Relaxed structures from a DFT study of an O vacancy near the interface of amorphous Al2O3 on amorphous InGaZnO4

They can include metastable forms and reference structures, such as a clean host or a free molecule. Learned potentials proposed many of the starting structures, and made any amorphous part.

A reaction's end (Al52Ga20H2In20O157Zn20), relaxed in r2SCAN:
271
Lattice="11 0 0 0 11 0 0 0 25.6374" pbc="T T T"
O 7.583 9.454 0.196
O 0.281 9.904 0.24
Ga 8.317 3.737 0.328
In 2.589 3.963 0.505
Zn 6.917 0.206 0.666
Zn 3.549 0.538 0.689
O 5.767 7.196 0.66
Ga 5.725 5.317 1.085
O 8.996 5.312 1.112
In 3.617 7.531 1.066
O 1.409 7.706 1.115
In 9.406 9.074 1.06
O 5.865 3.235 1.174
In 10.964 6.138 1.171
O 3.866 5.405 1.302
O 3.092 2.209 1.64
O 9.102 2.646 1.617
Zn 0.006 2.883 1.645
O 3.351 9.802 1.591
O 0.419 0.958 1.746
Zn 1.472 9.623 1.838
O 0.953 4.465 2.178
O 5.822 0.282 2.34
O 8.806 10.579 2.476
Ga 5.82 2.113 2.569
O 9.653 7.531 2.55
O 6.412 5.552 2.878
Zn 8.466 5.808 2.968
Ga 10.38 0.289 3.094
O 4.32 7.696 3.084
Ga 2.856 2.022 3.438
Zn 8.87 2.867 3.518
O 0.415 9.716 3.499
In 4.291 9.875 3.484
O 1.068 6.713 3.7
O 7.178 2.071 3.82
O 4.611 2.675 3.886
Zn 5.006 4.687 3.984
Ga 1.352 4.87 3.972
Ga 10.746 7.972 3.983
O 2.918 0.352 4.144
In 7.397 10.912 4.141
O 9.363 4.541 4.271
Zn 2.892 7.115 4.262
In 6.051 7.319 4.3
O 1.643 3.001 4.365
O 10.117 1.455 4.494
O 6.043 9.384 4.46
O 3.218 5.182 4.561
O 7.94 6.89 5.023
Zn 1.619 10.184 5.034
O 2.973 8.826 5.126
Ga 5.713 2.41 5.509
O 6.182 4.215 5.538
O 8.778 10.058 5.501
Zn 0.12 2.954 5.659
O 10.665 8.115 5.782
O 6.589 0.883 5.945
O 0.856 4.905 5.893
In 8.284 4.979 5.977
O 5.062 6.817 6.125
In 2.793 4.039 6.379
In 9.777 0.545 6.506
O 4.135 2.318 6.584
In 8.679 8.234 6.617
Zn 0.293 6.523 6.746
O 0.838 10.743 6.726
In 3.88 8.283 6.94
O 9.711 2.634 7.025
Zn 2.728 0.924 7.102
O 1.486 2.523 7.176
O 4.14 10.389 7.31
Zn 5.647 5.386 7.376
O 9.413 6.287 7.402
O 1.748 7.67 7.611
In 6.348 10.815 7.674
O 7.423 4.433 7.807
O 7.032 8.804 7.804
Ga 0.809 9.281 7.886
O 3.992 4.504 8.028
O 8.428 0.411 8.157
In 8.075 2.552 8.518
O 6.062 1.877 8.643
Ga 4.397 2.709 8.554
O 10.108 9.029 8.602
In 0.239 3.045 8.799
Zn 8.535 5.51 9.038
O 3.314 1.164 9.113
O 4.186 8.317 9.052
Ga 3.863 10.213 9.217
O 5.919 6.106 9.268
O 1.942 9.755 9.342
O 10.938 1.102 9.512
O 9.435 3.804 9.65
Zn 2.245 7.591 9.58
In 6.297 8.14 9.661
O 5.683 10.389 9.813
O 1.685 3.893 10.008
In 9.343 10.938 10.016
Zn 1.633 0.511 10.107
Ga 9.982 7.896 10.122
O 8.311 7.065 10.227
Ga 4.686 5.279 10.335
O 4.528 3.413 10.381
O 0.479 6.913 10.374
Zn 6.092 1.268 10.553
O 8.045 1.518 10.586
O 3.194 6.399 10.763
Ga 2.872 3 11.192
O 9.76 9.363 11.29
In 1.194 5.317 11.601
O 2.171 1.389 11.692
In 9.185 2.85 11.723
O 3.381 9.356 11.815
O 5.433 5.923 12.012
Zn 7.526 6.28 11.97
Ga 4.22 7.505 11.965
O 5.893 8.48 11.952
O 5.2 1.221 12.232
O 10.96 3.661 12.262
O 8.119 4.536 12.391
Zn 4.999 10.323 12.375
O 2.831 4.226 12.537
O 10.106 1.05 12.732
Ga 0.926 1.257 13.026
Ga 9.796 8.94 13.092
O 8.302 7.754 13.205
Ga 2.286 9.114 13.313
Zn 4.348 4.894 13.423
O 0.542 8.272 13.414
O 3.259 7.354 13.501
O 0.577 5.608 13.641
Ga 5.92 2.036 13.676
O 7.774 2.176 13.743
Ga 6.69 8.438 13.759
O 1.525 10.745 13.899
O 5.87 3.842 14.017
Al 7.75 4.057 14.048
Al 0.063 3.984 14.055
O 6.248 10.193 14.054
O 0.979 2.492 14.338
Al 0.642 6.98 14.648
O 9.489 9.941 14.582
In 9.307 1.075 14.769
O 9.435 3.771 14.833
O 7.478 5.584 15.024
O 3.113 9.236 15.102
O 5.738 7.612 15.212
O 4.13 5.699 15.338
Al 3.649 7.511 15.317
O 5.318 1.452 15.368
O 10.204 7.24 15.618
Al 1.943 10.442 15.639
O 1.977 6.777 15.739
Al 6.187 10.932 15.658
O 3.075 3.401 15.826
Al 5.837 5.687 15.808
Al 9.829 8.984 16.049
Al 1.411 2.517 16.081
O 0.667 4.261 16.075
Al 2.454 5.049 16.076
Al 8.636 6.498 16.064
O 7.829 0.308 16.214
O 2.252 0.996 16.311
Al 4.601 2.763 16.405
O 8.184 8.262 16.353
O 0.465 9.675 16.374
O 10.536 1.864 16.481
Al 9.826 3.565 16.66
O 5.753 4.103 16.769
O 5.529 9.76 16.789
Al 6.509 8.228 16.925
O 8.076 2.795 17.247
O 8.931 5.125 17.177
O 6.662 6.398 17.344
O 3.966 7.668 17.29
Al 7.285 4.309 17.623
O 2.728 10.17 17.711
Al 7.902 1.139 17.774
O 2.531 5.208 17.85
Al 4.189 9.317 17.844
O 4.302 1.942 17.925
Al 2.639 1.059 18.149
O 1.542 2.58 18.064
Al 0.984 9.595 18.088
Al 2.736 6.875 18.325
O 10.32 3.514 18.504
Al 10.883 1.789 18.646
O 1.379 7.952 18.556
O 10.2 9.108 18.578
O 6.487 0.536 18.652
Al 1.175 4.3 18.651
O 6.73 8.501 18.714
O 0.867 0.212 18.85
O 9.318 0.811 18.774
O 0.146 5.742 18.912
Al 7.205 6.782 19.12
Al 9.473 5.051 19.196
O 8.96 6.835 19.213
O 7.464 4.761 19.329
Al 10.709 7.44 19.257
Al 5.12 1.533 19.471
O 4.54 9.361 19.632
Al 9.478 10.3 19.675
Al 6.372 9.976 19.797
O 3.34 0.911 19.891
O 3.454 6.74 19.942
O 5.951 6.41 20.347
O 1.906 4.226 20.35
O 0.437 1.926 20.461
O 5.976 2.833 20.462
O 7.988 10.141 20.519
Al 0.955 0.207 20.742
Al 4.828 7.777 20.737
Al 6.153 4.651 20.807
O 5.57 0.38 20.88
O 2.064 9.772 20.864
Al 3.755 10.498 20.943
O 9.74 4.767 20.95
O 0.067 7.499 21.006
Al 2.936 5.487 21.066
O 10.425 10.375 21.119
H 8.518 7.273 21.331
Al 1.294 3.007 21.491
O 6.141 8.834 21.481
H 7.832 7.228 21.617
O 4.378 4.624 21.683
Al 6.599 1.678 21.817
Al 0.014 5.82 21.843
Al 1.647 8.183 21.782
O 3.595 8.208 22.015
O 1.789 6.285 22.149
O 8.271 2.347 22.249
Al 7.578 9.62 22.155
O 7.196 4.852 22.322
Al 8.882 4.179 22.401
O 2.688 2.474 22.526
O 0.993 0.482 22.553
O 0.396 3.981 22.634
O 3.867 10.937 22.76
Al 4.148 3.385 22.93
Al 10.595 10.236 22.908
O 7.001 0.132 23.007
O 5.607 2.397 23.132
O 9.023 9.08 23.066
O 9.754 5.941 23.155
Al 2.468 0.86 23.318
O 0.774 8.867 23.285
O 5.195 6.57 23.641
Al 4.181 7.962 23.634
Al 6.713 5.813 23.748
Al 5.359 10.859 23.737
Al 8.693 1.71 23.876
Al 9.133 7.435 23.855
O 9.994 0.53 24.205
O 9.315 3.523 24.219
Al 0.099 3.93 24.341
O 5.398 9.159 24.253
O 4.083 3.508 24.695
O 2.854 8.05 24.759
O 2.153 0.53 24.977
Al 5.718 2.642 25.031
Al 1.049 8.384 25.01
O 6.751 4.645 25.121
Al 6.614 8.16 25.119
O 5.189 0.822 25.233
O 7.497 1.95 25.187
O 1.007 5.146 25.211
O 10.246 7.651 25.247
O 0.592 2.572 25.349
Al 0.445 0.739 25.513

A reaction's end (Al52Ga20H2In20O157Zn20), relaxed in r2SCAN:
271
Lattice="11 0 0 0 11 0 0 0 25.6374" pbc="T T T"
O 7.543 9.521 0.196
O 0.319 9.978 0.215
Ga 8.304 3.744 0.263
In 2.595 3.986 0.453
Zn 6.913 0.24 0.716
Zn 3.534 0.575 0.709
O 5.731 7.299 0.82
Ga 5.753 5.388 1.048
In 9.388 9.12 1.001
O 5.924 3.304 1.121
O 9.085 5.283 1.054
In 3.599 7.547 1.118
In 0.015 6.19 1.19
O 1.439 7.777 1.153
O 3.892 5.412 1.274
O 3.114 2.274 1.625
O 9.038 2.649 1.587
Zn 10.94 2.984 1.563
O 3.347 9.856 1.61
O 0.409 1.051 1.709
Zn 1.46 9.713 1.832
O 0.935 4.498 2.201
O 5.815 0.365 2.369
O 8.782 10.637 2.432
Ga 5.819 2.207 2.546
O 9.626 7.573 2.522
O 6.431 5.58 2.86
Zn 8.475 5.829 2.884
Ga 10.355 0.365 3.033
O 4.268 7.727 3.137
Ga 2.843 2.086 3.419
Zn 8.862 2.925 3.486
O 0.376 9.783 3.48
In 4.257 9.92 3.51
O 1.019 6.759 3.708
O 7.157 2.16 3.824
O 4.598 2.749 3.861
Zn 4.971 4.761 3.951
Ga 1.321 4.911 3.982
Ga 10.7 8.035 3.964
O 2.891 0.416 4.136
In 7.368 10.972 4.108
O 9.347 4.602 4.239
Zn 2.829 7.172 4.301
In 6.039 7.364 4.275
O 1.653 3.047 4.39
O 6.023 9.432 4.449
O 10.1 1.507 4.458
O 3.19 5.242 4.568
O 7.917 6.953 5.022
Zn 1.573 10.256 5.014
O 2.925 8.896 5.14
Ga 5.715 2.472 5.476
O 6.147 4.288 5.518
O 8.745 10.091 5.455
Zn 0.12 2.982 5.659
O 10.641 8.171 5.772
O 6.581 0.937 5.928
O 0.835 4.94 5.902
In 8.255 5.038 5.937
O 5.056 6.875 6.119
In 9.753 0.575 6.446
In 2.785 4.073 6.372
O 4.141 2.359 6.573
In 8.649 8.276 6.593
Zn 0.265 6.568 6.726
O 0.807 10.785 6.724
In 3.861 8.326 6.93
O 9.722 2.644 7.015
Zn 2.727 0.965 7.094
O 1.488 2.551 7.177
Zn 5.632 5.423 7.35
O 4.131 10.434 7.303
O 9.389 6.332 7.385
O 1.726 7.708 7.604
In 6.334 10.852 7.649
O 7.415 4.448 7.769
O 7.03 8.849 7.811
Ga 0.797 9.32 7.875
O 3.989 4.536 8.028
O 8.424 0.433 8.112
In 8.07 2.567 8.48
Ga 4.401 2.736 8.538
O 6.062 1.891 8.637
O 10.104 9.065 8.621
In 0.235 3.054 8.8
Zn 8.517 5.526 9.006
O 4.17 8.351 9.04
O 3.305 1.199 9.124
Ga 3.854 10.252 9.207
O 5.919 6.132 9.252
O 1.934 9.791 9.335
O 10.923 1.139 9.579
O 9.41 3.81 9.623
Zn 2.246 7.629 9.571
In 6.282 8.165 9.654
O 5.668 10.408 9.812
In 9.34 10.906 9.946
O 1.709 3.893 9.986
Zn 1.622 0.527 10.139
Ga 9.98 7.896 10.122
O 8.312 7.065 10.221
Ga 4.686 5.29 10.313
O 4.548 3.422 10.367
O 0.49 6.932 10.372
Zn 6.092 1.278 10.546
O 8.048 1.478 10.57
O 3.198 6.418 10.747
Ga 2.89 2.989 11.169
O 9.755 9.366 11.29
In 1.247 5.337 11.571
O 2.182 1.396 11.727
In 9.174 2.822 11.68
O 3.373 9.355 11.837
Zn 7.522 6.25 11.947
O 5.888 8.482 11.947
O 5.437 5.921 11.997
Ga 4.22 7.505 11.969
O 5.223 1.217 12.239
O 10.944 3.691 12.15
O 8.131 4.51 12.396
Zn 5.006 10.321 12.371
O 2.855 4.229 12.503
O 10.135 1.113 12.799
Ga 0.96 1.275 13.088
Ga 9.792 8.901 13.077
O 8.295 7.718 13.197
Ga 2.281 9.11 13.328
Zn 4.359 4.888 13.418
O 0.548 8.242 13.407
O 3.265 7.331 13.506
Ga 5.931 2.026 13.693
O 0.633 5.557 13.656
O 7.785 2.175 13.797
Ga 6.688 8.412 13.758
Al 10.998 3.963 13.899
O 1.504 10.736 13.939
O 5.873 3.832 14.013
Al 7.761 4.044 14.059
O 6.248 10.166 14.062
O 1.004 2.595 14.347
Al 0.663 6.946 14.639
O 9.479 9.899 14.567
In 9.301 1.034 14.791
O 9.478 3.844 14.839
O 7.469 5.551 15.049
O 3.096 9.207 15.109
O 5.745 7.585 15.222
O 4.135 5.672 15.348
Al 3.652 7.485 15.324
O 5.319 1.424 15.375
O 10.208 7.196 15.581
O 1.98 6.746 15.749
Al 1.927 10.402 15.681
Al 6.186 10.901 15.667
Al 5.832 5.652 15.836
O 3.064 3.376 15.857
Al 9.821 8.933 16.019
Al 1.384 2.505 16.113
Al 2.478 5.032 16.116
Al 8.661 6.443 16.055
O 7.832 0.256 16.228
O 2.219 0.973 16.316
O 10.524 1.851 16.426
Al 4.59 2.725 16.418
O 0.693 4.24 16.396
O 8.199 8.2 16.373
O 0.438 9.625 16.403
Al 9.846 3.551 16.687
O 5.748 4.06 16.785
O 5.535 9.727 16.802
Al 6.516 8.186 16.937
O 8.08 2.757 17.221
O 8.929 5.106 17.21
O 3.97 7.652 17.286
O 6.641 6.356 17.383
Al 7.294 4.267 17.624
O 2.705 10.122 17.695
Al 7.915 1.105 17.779
Al 4.188 9.296 17.849
O 4.281 1.873 17.917
O 2.596 5.203 17.88
O 1.52 2.502 18.116
Al 0.958 9.529 18.12
Al 2.613 1.005 18.157
Al 2.766 6.864 18.349
Al 1.15 4.287 18.521
O 10.27 3.449 18.566
O 1.382 7.899 18.605
O 10.198 9.038 18.644
O 6.496 0.499 18.66
Al 10.89 1.757 18.742
O 6.756 8.466 18.723
O 9.33 0.769 18.779
O 0.857 0.146 18.891
O 0.116 5.694 18.944
Al 7.213 6.754 19.153
O 7.465 4.664 19.343
Al 9.461 4.996 19.272
Al 10.697 7.385 19.339
O 8.941 6.775 19.364
Al 5.095 1.453 19.453
O 4.555 9.309 19.634
Al 9.49 10.265 19.701
Al 6.393 9.924 19.805
O 3.336 0.83 19.888
O 3.515 6.718 19.942
O 1.936 4.195 20.278
O 5.923 2.749 20.443
O 5.99 6.349 20.386
O 0.444 1.865 20.518
O 7.995 10.147 20.541
Al 4.872 7.732 20.744
Al 0.97 0.138 20.778
Al 6.133 4.563 20.751
O 5.556 0.293 20.877
O 2.08 9.697 20.892
Al 2.964 5.439 21.017
Al 3.762 10.429 20.964
O 9.717 4.725 21.056
O 0.084 7.417 21.076
O 10.433 10.321 21.149
Al 1.368 2.987 21.442
O 6.209 8.76 21.467
O 4.407 4.611 21.694
Al 6.571 1.566 21.768
Al 1.676 8.117 21.816
Al 0.109 5.724 21.899
O 3.673 8.176 22.041
O 8.262 2.155 22.133
O 1.888 6.26 22.131
Al 7.607 9.569 22.167
Al 8.769 3.892 22.271
O 7.12 4.602 22.278
O 2.75 2.404 22.451
O 1.012 0.405 22.583
O 0.574 3.982 22.608
H 7.997 6.754 22.843
O 3.868 10.898 22.779
Al 4.177 3.323 22.887
Al 10.612 10.19 22.934
O 7.024 0.084 23.018
O 5.578 2.244 23.113
O 9.039 9.008 23.078
Al 2.48 0.847 23.312
O 0.797 8.823 23.302
O 10.176 5.876 23.429
Al 6.852 5.795 23.576
Al 4.249 8.066 23.672
Al 8.66 1.629 23.829
O 5.564 6.899 23.825
Al 9.313 7.366 23.823
Al 5.367 10.96 23.761
O 9.262 3.489 24.038
O 9.977 0.499 24.186
Al 0.018 4.179 24.253
O 5.36 9.299 24.351
O 4.139 3.551 24.638
O 2.895 8.04 24.77
H 7.887 7.258 24.938
O 2.155 0.683 24.988
Al 5.707 2.631 25.026
Al 1.089 8.413 25.037
O 7.486 1.984 25.13
O 6.835 4.787 25.077
O 1.091 5.207 25.243
Al 6.505 8.21 25.204
O 5.18 0.874 25.287
O 0.458 2.7 25.279
O 10.312 7.713 25.286
Al 0.425 0.847 25.474

A reaction's end (Al52Ga20H2In20O157Zn20), relaxed in r2SCAN:
271
Lattice="11 0 0 0 11 0 0 0 25.6374" pbc="T T T"
O 7.577 9.485 0.164
O 0.261 9.899 0.234
Ga 8.297 3.728 0.336
In 2.582 3.944 0.507
O 5.631 7.21 0.547
Zn 6.903 0.22 0.632
Zn 3.534 0.522 0.673
O 5.867 3.227 1.15
Ga 5.69 5.331 1.061
H 8.047 6.925 1.133
In 3.565 7.523 1.06
O 1.391 7.718 1.105
In 9.395 9.055 1.068
O 9.056 5.246 1.175
In 10.992 6.129 1.195
O 3.84 5.388 1.325
H 7.574 7.425 1.439
O 3.098 2.192 1.632
O 9.078 2.596 1.603
Zn 10.981 2.873 1.647
O 3.347 9.792 1.579
O 0.418 0.944 1.747
Zn 1.466 9.646 1.823
O 0.963 4.436 2.188
O 5.831 0.272 2.317
Ga 5.833 2.103 2.55
O 8.831 10.538 2.501
O 9.755 7.516 2.575
O 6.419 5.554 2.845
Zn 8.516 5.79 3.046
Ga 10.401 0.267 3.109
O 4.349 7.689 3.066
Ga 2.876 2.012 3.432
Zn 8.878 2.838 3.507
O 0.465 9.72 3.518
In 4.319 9.861 3.457
O 1.143 6.7 3.699
O 7.183 2.053 3.81
O 4.63 2.666 3.873
Zn 5.039 4.67 3.963
Ga 1.399 4.855 3.97
Ga 10.835 7.967 3.995
O 2.961 0.342 4.133
In 7.42 10.901 4.146
O 9.396 4.484 4.305
Zn 2.956 7.095 4.282
In 6.067 7.302 4.3
O 1.671 2.985 4.375
O 6.074 9.366 4.436
O 10.127 1.44 4.499
O 3.259 5.159 4.567
O 7.967 6.845 4.992
Zn 1.674 10.193 5.044
O 3.011 8.817 5.127
Ga 5.724 2.394 5.5
O 6.207 4.197 5.528
O 8.796 10.048 5.516
Zn 0.118 2.963 5.648
O 10.694 8.098 5.791
O 6.604 0.87 5.942
O 0.88 4.898 5.887
In 8.3 4.941 5.996
O 5.086 6.812 6.127
In 2.808 4.015 6.376
In 9.8 0.537 6.518
O 4.15 2.301 6.582
In 8.7 8.214 6.606
O 0.86 10.733 6.726
Zn 0.312 6.504 6.756
In 3.901 8.278 6.948
O 9.713 2.634 7.024
Zn 2.736 0.917 7.116
O 1.489 2.512 7.174
O 4.156 10.383 7.317
Zn 5.656 5.38 7.382
O 9.422 6.27 7.398
O 1.768 7.658 7.613
In 6.367 10.803 7.673
O 7.422 4.424 7.822
O 7.045 8.786 7.791
Ga 0.823 9.266 7.881
O 4.005 4.491 8.021
O 8.442 0.404 8.164
In 8.083 2.543 8.525
O 6.074 1.865 8.644
Ga 4.413 2.702 8.556
O 10.122 9.017 8.596
In 0.247 3.04 8.799
Zn 8.542 5.505 9.046
O 3.329 1.158 9.12
O 4.202 8.311 9.058
Ga 3.878 10.206 9.223
O 5.925 6.101 9.274
O 1.954 9.747 9.338
O 10.951 1.091 9.498
Zn 2.254 7.586 9.582
O 9.444 3.799 9.652
In 6.313 8.136 9.659
O 5.705 10.377 9.809
O 1.691 3.891 10.007
In 9.354 10.943 10.028
Zn 1.643 0.499 10.109
Ga 9.99 7.896 10.122
O 8.319 7.064 10.228
Ga 4.695 5.277 10.347
O 4.537 3.411 10.381
O 0.485 6.909 10.37
Zn 6.101 1.256 10.554
O 8.051 1.519 10.59
O 3.2 6.397 10.766
Ga 2.879 2.997 11.188
O 9.76 9.36 11.291
In 1.199 5.315 11.599
O 2.167 1.392 11.689
In 9.182 2.856 11.731
O 3.386 9.364 11.81
O 5.434 5.925 12.021
Zn 7.525 6.287 11.975
Ga 4.223 7.507 11.967
O 5.897 8.48 11.958
O 5.206 1.218 12.23
O 10.956 3.669 12.264
O 8.112 4.541 12.39
Zn 5.003 10.322 12.384
O 2.834 4.223 12.534
O 10.104 1.049 12.728
Ga 0.924 1.267 13.025
Ga 9.796 8.946 13.098
O 8.302 7.756 13.213
Ga 2.288 9.126 13.308
Zn 4.344 4.894 13.431
O 0.544 8.284 13.405
O 3.255 7.366 13.499
O 0.583 5.617 13.635
Ga 5.922 2.034 13.676
O 7.778 2.183 13.746
Ga 6.69 8.441 13.766
O 1.526 10.756 13.896
O 5.865 3.838 14.013
Al 7.74 4.065 14.049
Al 0.057 3.998 14.058
O 6.248 10.197 14.058
O 0.967 2.502 14.337
Al 0.645 6.993 14.638
O 9.484 9.944 14.59
In 9.306 1.076 14.771
O 9.426 3.805 14.834
O 7.46 5.592 15.024
O 3.115 9.248 15.098
O 5.731 7.618 15.217
O 4.122 5.708 15.336
Al 3.642 7.521 15.318
O 5.31 1.456 15.367
O 10.204 7.25 15.603
Al 1.943 10.452 15.638
O 1.971 6.79 15.736
Al 6.179 10.938 15.662
O 3.064 3.413 15.824
Al 5.823 5.702 15.819
Al 8.64 6.501 16.037
Al 1.399 2.53 16.08
O 0.658 4.276 16.07
Al 2.445 5.062 16.078
Al 9.826 8.988 16.062
O 7.821 0.32 16.213
O 2.24 1.009 16.308
Al 4.591 2.772 16.402
O 8.18 8.255 16.351
O 0.465 9.681 16.368
O 10.522 1.882 16.474
Al 9.809 3.585 16.66
O 5.74 4.112 16.768
O 5.522 9.762 16.788
Al 6.506 8.23 16.926
O 8.064 2.819 17.235
O 8.919 5.157 17.185
O 3.951 7.675 17.29
O 6.64 6.401 17.361
Al 7.272 4.334 17.622
O 2.721 10.18 17.704
Al 7.888 1.162 17.767
Al 4.18 9.323 17.841
O 4.287 1.954 17.922
O 2.51 5.223 17.852
Al 2.626 1.072 18.144
O 1.527 2.595 18.06
Al 0.978 9.602 18.082
Al 2.722 6.888 18.332
O 10.306 3.529 18.498
O 6.471 0.551 18.639
Al 10.87 1.804 18.638
Al 1.144 4.32 18.643
O 1.365 7.965 18.563
O 10.175 9.111 18.55
O 6.73 8.514 18.706
O 0.851 0.222 18.838
O 9.307 0.827 18.758
O 0.109 5.765 18.886
Al 7.193 6.8 19.14
Al 9.448 5.065 19.212
O 7.461 4.757 19.331
O 8.931 6.852 19.322
Al 10.684 7.455 19.27
Al 5.106 1.536 19.466
O 4.533 9.361 19.627
Al 9.462 10.312 19.652
Al 6.363 9.984 19.782
O 3.326 0.916 19.884
O 3.442 6.748 19.947
O 1.865 4.252 20.349
O 5.939 6.405 20.345
O 0.423 1.937 20.453
O 5.972 2.829 20.456
O 7.974 10.185 20.502
Al 0.941 0.219 20.727
Al 4.827 7.774 20.741
Al 6.144 4.65 20.8
O 5.556 0.374 20.872
O 9.758 4.742 20.948
O 2.044 9.782 20.85
Al 3.735 10.495 20.933
O 0.085 7.504 21.002
Al 2.922 5.491 21.066
O 10.413 10.378 21.095
O 6.175 8.802 21.448
Al 1.266 3.025 21.488
O 4.359 4.605 21.654
Al 6.592 1.678 21.806
Al 0.008 5.832 21.837
Al 1.645 8.194 21.775
O 3.59 8.25 22.002
Al 7.567 9.629 22.127
O 8.26 2.357 22.244
O 1.791 6.295 22.163
O 7.187 4.862 22.312
Al 8.873 4.199 22.397
O 0.97 0.489 22.54
O 2.663 2.485 22.523
O 0.39 3.996 22.65
O 3.843 10.954 22.743
Al 4.133 3.386 22.917
Al 10.58 10.238 22.882
O 6.985 0.13 22.991
O 9.004 9.054 23.005
O 5.59 2.393 23.12
O 9.705 5.961 23.11
Al 2.444 0.866 23.306
O 0.751 8.877 23.273
O 5.149 6.542 23.548
Al 4.154 7.945 23.624
Al 6.689 5.841 23.721
Al 5.337 10.862 23.707
Al 9.108 7.444 23.834
Al 8.688 1.722 23.865
O 9.974 0.523 24.19
O 9.305 3.534 24.222
O 5.372 9.162 24.212
Al 0.09 3.922 24.352
O 4.078 3.511 24.687
O 2.819 8.04 24.737
O 2.133 0.526 24.965
Al 5.691 2.618 25.017
Al 1.022 8.384 24.994
O 6.769 4.713 25.14
Al 6.588 8.196 25.094
O 5.169 0.812 25.213
O 7.477 1.96 25.163
O 1.002 5.137 25.221
O 10.217 7.643 25.237
O 0.574 2.561 25.355
Al 0.426 0.73 25.507
